Relaxed crystal structures

RbBa2PdH5 (I4/mcm), relaxed in r2SCAN:
{"group": "I4/mcm", "cell": {"a": 7.897, "c": 11.001}, "sites": [["Rb", "4a", 0, 0, 0.25], ["Ba", "8h", 0.1719, 0.6719, 0], ["Pd", "4b", 0, 0.5, 0.25], ["H", "4c", 0, 0, 0], ["H", "16l", 0.1182, 0.6182, 0.3606]]}

KBa2PdH5 (I4/mcm), relaxed in r2SCAN:
{"group": "I4/mcm", "cell": {"a": 7.898, "c": 10.792}, "sites": [["K", "4a", 0, 0, 0.25], ["Ba", "8h", 0.1732, 0.6732, 0], ["Pd", "4b", 0, 0.5, 0.25], ["H", "4c", 0, 0, 0], ["H", "16l", 0.1191, 0.6191, 0.36]]}

CsBa2PdH5 (I4/mcm), relaxed in r2SCAN:
{"group": "I4/mcm", "cell": {"a": 7.911, "c": 11.275}, "sites": [["Cs", "4a", 0, 0, 0.25], ["Ba", "8h", 0.1703, 0.6703, 0], ["Pd", "4b", 0, 0.5, 0.25], ["H", "4c", 0, 0, 0], ["H", "16l", 0.1164, 0.6164, 0.3618]]}

KSr2PdH5 (I4/mcm), relaxed in r2SCAN:
{"group": "I4/mcm", "cell": {"a": 7.402, "c": 10.546}, "sites": [["K", "4a", 0, 0, 0.25], ["Sr", "8h", 0.1723, 0.6723, 0], ["Pd", "4b", 0, 0.5, 0.25], ["H", "4c", 0, 0, 0], ["H", "16l", 0.1249, 0.6249, 0.3658]]}

KCa2PdH5 (I4/mcm), relaxed in r2SCAN:
{"group": "I4/mcm", "cell": {"a": 6.942, "c": 10.351}, "sites": [["K", "4a", 0, 0, 0.25], ["Ca", "8h", 0.1706, 0.6706, 0], ["Pd", "4b", 0, 0.5, 0.25], ["H", "4c", 0, 0, 0], ["H", "16l", 0.1289, 0.6289, 0.3727]]}

NaCa2PdH5 (I4/mcm), relaxed in r2SCAN:
{"group": "I4/mcm", "cell": {"a": 6.861, "c": 9.973}, "sites": [["Na", "4a", 0, 0, 0.25], ["Ca", "8h", 0.1736, 0.6736, 0], ["Pd", "4b", 0, 0.5, 0.25], ["H", "4c", 0, 0, 0], ["H", "16l", 0.13, 0.63, 0.3721]]}

Na2BaAgH5 (I4/mcm), relaxed in r2SCAN:
{"group": "I4/mcm", "cell": {"a": 6.916, "c": 11.002}, "sites": [["Ba", "4a", 0, 0, 0.25], ["Na", "8h", 0.1694, 0.6694, 0], ["Ag", "4b", 0, 0.5, 0.25], ["H", "4c", 0, 0, 0], ["H", "16l", 0.1469, 0.6469, 0.3524]]}

Na2SrAgH5 (I4/mcm), relaxed in r2SCAN:
{"group": "I4/mcm", "cell": {"a": 6.686, "c": 10.737}, "sites": [["Sr", "4a", 0, 0, 0.25], ["Na", "8h", 0.1695, 0.6695, 0], ["Ag", "4b", 0, 0.5, 0.25], ["H", "4c", 0, 0, 0], ["H", "16l", 0.1521, 0.6521, 0.3512]]}

Na2LiBaH5 (I4/mcm), relaxed in r2SCAN:
{"group": "I4/mcm", "cell": {"a": 6.677, "c": 11.2}, "sites": [["Ba", "4a", 0, 0, 0.25], ["Na", "8h", 0.1725, 0.6725, 0], ["Li", "4b", 0, 0.5, 0.25], ["H", "4c", 0, 0, 0], ["H", "16l", 0.1498, 0.6498, 0.3525]]}

Na2SrCuH5 (I4/mcm), relaxed in r2SCAN:
{"group": "I4/mcm", "cell": {"a": 6.511, "c": 10.402}, "sites": [["Sr", "4a", 0, 0, 0.25], ["Na", "8h", 0.1676, 0.6676, 0], ["Cu", "4b", 0, 0.5, 0.25], ["H", "4c", 0, 0, 0], ["H", "16l", 0.1409, 0.6409, 0.3438]]}
